Relaxed structures: Cmcm TiSi2(010) on R-3m Sb2Te3(0001)

6 cells of TiSi2(010) on 5 of Sb2Te3(0001), with [001] along [10-10]; the film is strained by +4.1% and +1.3% in the plane and −1.1% along its normal. The learned potential PET-MAD placed the film on the substrate, for up to three pairs of terminations. DFT then relaxed up to 6 Å on each side of the interface, with the rest of the substrate held and the rest of the film rigid, and the same atoms of each slab alone.

The strained slab of Cmcm TiSi2(010) alone (48 Si and 24 Ti atoms), relaxed in r2SCAN+rVV10:
72
Lattice="0 7.4168 0 -10.7052 -3.7084 0 0 0 25.6" pbc="T T F"
Ti -9.993 -1.123 7.224
Ti -6.424 -1.136 7.224
Ti -9.993 2.573 7.224
Ti -6.425 2.585 7.224
Ti -2.857 2.573 7.224
Ti -2.857 6.293 7.224
Si -8.203 0.724 7.394
Si -4.646 0.725 7.394
Si -1.066 0.725 7.394
Si -8.214 4.433 7.392
Si -4.635 4.433 7.394
Si -1.078 4.433 7.394
Si -8.209 -1.131 9.103
Si -4.64 -1.131 9.103
Si -8.209 2.578 9.103
Si -4.641 2.578 9.104
Si -1.072 2.578 9.103
Si -1.072 6.286 9.103
Ti -9.993 -2.985 9.73
Ti -9.993 0.724 9.731
Ti -6.425 0.723 9.73
Ti -2.856 0.724 9.731
Ti -6.425 4.432 9.731
Ti -2.856 4.432 9.73
Si -9.993 -1.13 11.684
Si -6.425 -1.13 11.684
Si -8.209 0.724 11.737
Si -4.641 0.724 11.737
Si -1.073 0.725 11.737
Si -9.993 2.578 11.684
Si -6.425 2.578 11.684
Si -2.856 2.579 11.684
Si -8.209 4.433 11.737
Si -4.641 4.433 11.737
Si -1.072 4.433 11.737
Si -2.856 6.287 11.684
Ti -8.209 -1.13 13.664
Ti -4.641 -1.13 13.664
Ti -8.209 2.578 13.664
Ti -4.641 2.578 13.664
Ti -1.072 2.578 13.664
Ti -1.072 6.287 13.664
Si -9.992 -2.983 14.261
Si -9.992 0.725 14.261
Si -6.424 0.725 14.261
Si -2.856 0.725 14.261
Si -6.424 4.433 14.261
Si -2.856 4.433 14.261
Si -9.994 -1.13 15.839
Si -6.426 -1.13 15.839
Si -9.994 2.578 15.839
Si -6.426 2.578 15.839
Si -2.857 2.578 15.839
Si -2.857 6.287 15.839
Ti -8.212 0.724 16.329
Ti -4.644 0.724 16.329
Ti -1.075 0.724 16.329
Ti -8.212 4.432 16.329
Ti -4.644 4.432 16.329
Ti -1.075 4.432 16.329
Si -9.999 -2.987 18.338
Si -8.213 -1.123 18.316
Si -4.645 -1.123 18.316
Si -9.999 0.721 18.338
Si -6.431 0.721 18.338
Si -2.863 0.721 18.338
Si -8.213 2.585 18.316
Si -4.645 2.585 18.316
Si -1.076 2.585 18.316
Si -6.431 4.43 18.338
Si -2.863 4.43 18.338
Si -1.076 6.294 18.316

The interface (30 Sb, 48 Si, 45 Te and 24 Ti atoms), relaxed in r2SCAN+rVV10:
147
Lattice="0 7.4168 0 -10.7052 -3.7084 0 0 0 56" pbc="T T F"
Te -8.559 0 6.989
Te -4.277 0 6.989
Te -10.701 3.709 6.989
Te -6.418 3.709 6.989
Te -2.136 3.709 6.989
Sb -8.56 -2.469 8.68
Sb -10.701 1.239 8.68
Sb -6.419 1.239 8.68
Sb -2.137 1.239 8.68
Sb -4.278 4.948 8.68
Te -10.703 -1.234 10.652
Te -6.421 -1.234 10.652
Te -8.562 2.474 10.652
Te -4.28 2.474 10.652
Te -2.139 6.183 10.652
Sb -8.564 0 12.62
Sb -4.282 0 12.62
Sb 0 0 12.62
Sb -6.423 3.708 12.62
Sb -2.141 3.708 12.62
Te -8.564 -2.472 14.321
Te -6.423 1.236 14.321
Te -2.141 1.236 14.321
Te -4.282 4.944 14.321
Te 0 4.944 14.321
Te -6.423 -1.236 17.35
Te -8.564 2.472 17.35
Te -4.282 2.472 17.35
Te 0 2.472 17.35
Te -2.141 6.181 17.35
Sb -8.564 0 19.051
Sb -4.282 0 19.051
Sb 0 0 19.051
Sb -6.423 3.708 19.051
Sb -2.141 3.708 19.051
Te -8.564 -2.472 21.025
Te -6.423 1.236 21.025
Te -2.141 1.236 21.025
Te -4.282 4.944 21.025
Te 0 4.944 21.025
Sb -6.423 -1.236 22.999
Sb -8.564 2.472 22.999
Sb -4.282 2.472 22.999
Sb 0 2.472 22.999
Sb -2.141 6.181 22.999
Te -8.564 0 24.7
Te -4.282 0 24.7
Te 0 0 24.7
Te -6.423 3.708 24.7
Te -2.141 3.708 24.7
Te -8.564 -2.472 27.729
Te -6.423 1.236 27.729
Te -2.141 1.236 27.729
Te -4.282 4.944 27.729
Te 0 4.944 27.729
Sb -6.423 -1.236 29.43
Sb -8.564 2.472 29.43
Sb -4.282 2.472 29.43
Sb 0 2.472 29.43
Sb -2.141 6.181 29.43
Te -4.278 -0.027 31.349
Te -8.574 -0.001 31.45
Te 0.001 7.396 31.353
Te -6.406 3.707 31.463
Te -2.137 3.715 31.536
Sb -4.201 4.91 33.33
Sb -0.078 4.919 33.345
Sb -8.537 -2.484 33.409
Sb -2.139 1.121 33.436
Sb -6.444 1.221 33.4
Te -4.206 2.453 35.049
Te -0.073 2.456 35.053
Te -6.544 -1.281 35.192
Te -8.436 2.43 35.177
Te -2.155 6.197 35.523
Si -9.306 -3.072 37.629
Si -9.291 0.626 37.593
Si -5.73 0.638 37.629
Si -2.164 0.644 37.61
Si -5.733 4.336 37.586
Si -2.165 4.319 37.588
Ti -7.486 -1.226 37.995
Ti -3.938 -1.217 38.042
Ti -7.543 2.49 37.993
Ti -3.969 2.485 37.956
Ti -0.357 2.49 37.956
Ti -0.386 6.194 38.04
Si -7.516 0.634 39.95
Si -9.303 -1.217 39.972
Si -5.74 -1.219 39.983
Si -3.955 0.628 39.959
Si -0.374 0.627 39.957
Si -9.29 2.491 39.982
Si -5.725 2.49 39.971
Si -2.163 2.49 39.96
Si -7.513 4.342 39.953
Si -3.95 4.349 39.956
Si -0.375 4.349 39.956
Si -2.165 6.201 39.979
Ti -9.297 -3.067 41.963
Ti -9.298 0.631 41.963
Ti -5.734 0.64 41.962
Ti -2.162 0.647 41.96
Ti -5.733 4.339 41.964
Ti -2.164 4.336 41.957
Si -7.516 -1.218 42.544
Si -3.947 -1.218 42.544
Si -7.516 2.49 42.544
Si -3.947 2.49 42.544
Si -0.379 2.49 42.544
Si -0.379 6.199 42.544
Si -7.516 0.636 44.077
Si -3.947 0.636 44.077
Si -0.379 0.636 44.077
Si -7.516 4.344 44.077
Si -3.947 4.344 44.077
Si -0.379 4.344 44.077
Ti -9.3 -1.218 44.643
Ti -5.732 -1.218 44.643
Ti -9.3 2.49 44.643
Ti -5.732 2.49 44.643
Ti -2.163 2.49 44.643
Ti -2.163 6.199 44.643
Si -9.299 -3.069 46.619
Si -9.299 0.64 46.619
Si -5.731 0.64 46.619
Si -2.162 0.64 46.619
Si -5.731 4.348 46.619
Si -2.162 4.348 46.619
Si -7.513 -1.214 46.663
Si -3.945 -1.214 46.663
Si -7.513 2.494 46.663
Si -3.945 2.494 46.663
Si -0.377 2.494 46.663
Si -0.377 6.202 46.663
Ti -7.516 0.634 48.596
Ti -3.947 0.634 48.596
Ti -0.379 0.634 48.596
Ti -7.516 4.342 48.596
Ti -3.947 4.342 48.596
Ti -0.379 4.342 48.596
Si -9.299 -1.222 49.113
Si -5.73 -1.222 49.113
Si -9.299 2.486 49.113
Si -5.73 2.486 49.113
Si -2.162 2.486 49.113
Si -2.162 6.195 49.113

The strained slab of Cmcm TiSi2(010) alone (48 Si and 24 Ti atoms), relaxed in r2SCAN+rVV10:
72
Lattice="0 7.4168 0 -10.7052 -3.7084 0 0 0 25.6" pbc="T T F"
Si -9.304 -3.091 7.077
Si -9.305 0.617 7.078
Si -5.736 0.617 7.078
Si -2.168 0.617 7.078
Si -5.736 4.326 7.077
Si -2.167 4.325 7.077
Ti -7.52 -1.237 7.489
Ti -3.952 -1.238 7.489
Ti -7.52 2.471 7.489
Ti -3.952 2.472 7.489
Ti -0.383 2.471 7.489
Ti -0.383 6.18 7.489
Si -7.52 0.617 9.442
Si -3.952 0.617 9.442
Si -0.383 0.617 9.442
Si -7.52 4.326 9.442
Si -3.952 4.326 9.443
Si -0.383 4.326 9.442
Si -9.304 -1.237 9.467
Si -5.736 -1.237 9.467
Si -9.304 2.471 9.467
Si -5.736 2.471 9.467
Si -2.167 2.471 9.468
Si -2.167 6.18 9.467
Ti -9.305 -3.091 11.437
Ti -9.305 0.617 11.437
Ti -5.736 0.617 11.437
Ti -2.168 0.617 11.437
Ti -5.736 4.325 11.437
Ti -2.168 4.325 11.437
Si -7.521 -1.237 12.036
Si -3.952 -1.237 12.036
Si -7.521 2.471 12.036
Si -3.952 2.471 12.036
Si -0.384 2.471 12.036
Si -0.384 6.18 12.036
Si -7.52 0.617 13.569
Si -3.952 0.617 13.569
Si -0.384 0.617 13.569
Si -7.52 4.325 13.569
Si -3.952 4.325 13.569
Si -0.384 4.325 13.569
Ti -9.305 -1.237 14.135
Ti -5.736 -1.237 14.135
Ti -9.305 2.472 14.135
Ti -5.736 2.472 14.135
Ti -2.168 2.472 14.135
Ti -2.168 6.18 14.135
Si -9.304 -3.088 16.111
Si -9.304 0.621 16.111
Si -5.735 0.621 16.111
Si -2.167 0.621 16.111
Si -5.735 4.329 16.111
Si -2.167 4.329 16.111
Si -7.518 -1.233 16.155
Si -3.95 -1.233 16.155
Si -7.518 2.475 16.155
Si -3.95 2.475 16.155
Si -0.381 2.475 16.155
Si -0.381 6.184 16.155
Ti -7.52 0.615 18.088
Ti -3.952 0.615 18.088
Ti -0.384 0.615 18.088
Ti -7.52 4.324 18.088
Ti -3.952 4.324 18.088
Ti -0.384 4.324 18.088
Si -9.303 -1.241 18.605
Si -5.735 -1.241 18.605
Si -9.303 2.468 18.605
Si -5.735 2.468 18.605
Si -2.167 2.468 18.605
Si -2.167 6.176 18.605

The interface (30 Sb, 48 Si, 45 Te and 24 Ti atoms), relaxed in r2SCAN+rVV10:
147
Lattice="0 7.4168 0 -10.7052 -3.7084 0 0 0 56" pbc="T T F"
Te -8.559 0 7.031
Te -4.277 0 7.031
Te -10.701 3.709 7.031
Te -6.418 3.709 7.031
Te -2.136 3.709 7.031
Sb -8.56 -2.469 8.722
Sb -10.701 1.239 8.722
Sb -6.419 1.239 8.722
Sb -2.137 1.239 8.722
Sb -4.278 4.948 8.722
Te -10.703 -1.234 10.694
Te -6.421 -1.234 10.694
Te -8.562 2.474 10.694
Te -4.28 2.474 10.694
Te -2.139 6.183 10.694
Sb -8.564 0 12.662
Sb -4.282 0 12.662
Sb 0 0 12.662
Sb -6.423 3.708 12.662
Sb -2.141 3.708 12.662
Te -8.564 -2.472 14.363
Te -6.423 1.236 14.363
Te -2.141 1.236 14.363
Te -4.282 4.944 14.363
Te 0 4.944 14.363
Te -6.423 -1.236 17.392
Te -8.564 2.472 17.392
Te -4.282 2.472 17.392
Te 0 2.472 17.392
Te -2.141 6.181 17.392
Sb -8.564 0 19.093
Sb -4.282 0 19.093
Sb 0 0 19.093
Sb -6.423 3.708 19.093
Sb -2.141 3.708 19.093
Te -8.564 -2.472 21.067
Te -6.423 1.236 21.067
Te -2.141 1.236 21.067
Te -4.282 4.944 21.067
Te 0 4.944 21.067
Sb -6.423 -1.236 23.041
Sb -8.564 2.472 23.041
Sb -4.282 2.472 23.041
Sb 0 2.472 23.041
Sb -2.141 6.181 23.041
Te -8.564 0 24.742
Te -4.282 0 24.742
Te 0 0 24.742
Te -6.423 3.708 24.742
Te -2.141 3.708 24.742
Te -8.564 -2.472 27.77
Te -6.423 1.236 27.77
Te -2.141 1.236 27.77
Te -4.282 4.944 27.77
Te 0 4.944 27.77
Sb -6.423 -1.236 29.472
Sb -8.564 2.472 29.472
Sb -4.282 2.472 29.472
Sb 0 2.472 29.472
Sb -2.141 6.181 29.472
Te -8.562 -0.019 31.421
Te -4.285 -0.013 31.443
Te -2.135 3.69 31.423
Te -10.7 -3.702 31.48
Te -6.417 3.699 31.454
Sb -8.542 -2.516 33.423
Sb -10.7 1.25 33.416
Sb -6.461 1.237 33.428
Sb -2.17 1.201 33.423
Sb -4.235 4.941 33.419
Te -0.007 2.453 35.121
Te -6.377 -1.257 35.153
Te -8.578 2.432 35.184
Te -4.314 2.453 35.157
Te -2.115 6.149 35.175
Si -10.642 2.523 37.832
Si -3.591 -1.187 37.901
Si -6.968 2.519 37.882
Si -8.853 -3.003 37.975
Si -10.613 -1.205 38.004
Si -7.159 -1.2 37.973
Si -8.86 0.59 37.966
Si -5.283 0.654 37.967
Si -1.692 0.699 37.971
Si -3.383 2.509 37.96
Si -1.691 4.316 37.975
Si -5.274 4.369 37.98
Ti -8.825 2.506 39.871
Ti -5.232 2.516 39.941
Ti -1.734 6.213 39.884
Ti -5.318 -1.204 39.959
Ti -1.687 2.515 40.043
Ti -8.856 -1.201 40.06
Si -10.63 -3.06 40.462
Si -10.625 0.66 40.462
Si -7.053 0.659 40.471
Si -3.495 0.653 40.474
Si -7.06 4.358 40.475
Si -3.495 4.368 40.477
Si -10.628 2.51 42.043
Si -10.63 -1.2 42.08
Si -7.046 -1.2 42.071
Si -3.488 -1.198 42.054
Si -7.062 2.509 42.052
Si -3.504 2.51 42.067
Ti -8.844 -3.052 42.639
Ti -8.844 0.656 42.639
Ti -5.276 0.656 42.639
Ti -1.707 0.656 42.639
Ti -5.276 4.364 42.639
Ti -1.707 4.364 42.639
Si -10.629 -3.053 44.628
Si -8.844 -1.198 44.6
Si -5.276 -1.198 44.6
Si -10.629 0.656 44.628
Si -7.06 0.656 44.628
Si -3.492 0.656 44.628
Si -8.844 2.51 44.6
Si -5.276 2.51 44.6
Si -1.708 2.51 44.6
Si -7.06 4.364 44.628
Si -3.492 4.364 44.628
Si -1.708 6.218 44.6
Ti -10.628 -1.202 46.568
Ti -7.059 -1.202 46.568
Ti -3.491 -1.202 46.568
Ti -10.628 2.506 46.568
Ti -7.059 2.506 46.568
Ti -3.491 2.506 46.568
Si -8.845 -3.054 47.17
Si -8.845 0.655 47.17
Si -5.277 0.655 47.17
Si -1.709 0.655 47.17
Si -5.277 4.363 47.17
Si -1.709 4.363 47.17
Si -8.846 -1.197 48.877
Si -5.277 -1.197 48.877
Si -8.846 2.511 48.877
Si -5.277 2.511 48.877
Si -1.709 2.511 48.877
Si -1.709 6.22 48.877
Ti -10.631 -3.051 49.052
Ti -10.631 0.657 49.052
Ti -7.063 0.657 49.052
Ti -3.494 0.657 49.052
Ti -7.063 4.365 49.052
Ti -3.494 4.365 49.052

The strained slab of Cmcm TiSi2(010) alone (48 Si and 24 Ti atoms), relaxed in r2SCAN+rVV10:
72
Lattice="0 7.4168 0 -10.7052 -3.7084 0 0 0 25.6" pbc="T T F"
Si -10.627 -1.212 7.167
Si -7.059 -1.212 7.167
Si -8.844 0.643 7.211
Si -5.274 0.643 7.21
Si -1.706 0.644 7.211
Si -10.627 2.497 7.167
Si -7.059 2.497 7.167
Si -3.489 2.497 7.167
Si -8.844 4.351 7.211
Si -5.274 4.352 7.211
Si -1.706 4.351 7.211
Si -3.491 6.205 7.167
Ti -8.843 -1.211 9.248
Ti -5.275 -1.212 9.249
Ti -8.843 2.497 9.248
Ti -5.275 2.497 9.248
Ti -1.706 2.497 9.249
Ti -1.706 6.205 9.248
Si -10.627 -3.066 9.726
Si -10.627 0.643 9.725
Si -7.059 0.643 9.726
Si -3.491 0.643 9.725
Si -7.059 4.351 9.725
Si -3.491 4.351 9.726
Si -10.627 -1.211 11.33
Si -7.059 -1.211 11.33
Si -10.627 2.497 11.33
Si -7.059 2.497 11.33
Si -3.491 2.497 11.33
Si -3.49 6.206 11.33
Ti -8.843 0.643 11.931
Ti -5.275 0.643 11.931
Ti -1.706 0.643 11.931
Ti -8.843 4.351 11.931
Ti -5.275 4.351 11.931
Ti -1.706 4.351 11.931
Si -10.628 -3.065 13.92
Si -8.844 -1.211 13.893
Si -5.275 -1.211 13.893
Si -10.628 0.643 13.92
Si -7.059 0.643 13.92
Si -3.491 0.643 13.92
Si -8.844 2.497 13.893
Si -5.275 2.497 13.893
Si -1.707 2.497 13.893
Si -7.059 4.351 13.92
Si -3.491 4.351 13.92
Si -1.707 6.206 13.893
Ti -10.627 -1.215 15.861
Ti -7.059 -1.215 15.861
Ti -10.627 2.493 15.861
Ti -7.059 2.493 15.861
Ti -3.49 2.493 15.861
Ti -3.49 6.202 15.861
Si -8.845 0.642 16.462
Si -5.276 0.642 16.462
Si -1.708 0.642 16.462
Si -8.845 4.35 16.462
Si -5.276 4.35 16.462
Si -1.708 4.35 16.462
Si -8.845 -1.21 18.17
Si -5.277 -1.21 18.17
Si -8.845 2.499 18.17
Si -5.277 2.499 18.17
Si -1.708 2.499 18.17
Si -1.708 6.207 18.17
Ti -10.63 -3.064 18.344
Ti -10.63 0.644 18.344
Ti -7.062 0.644 18.344
Ti -3.494 0.644 18.344
Ti -7.062 4.353 18.344
Ti -3.494 4.353 18.344
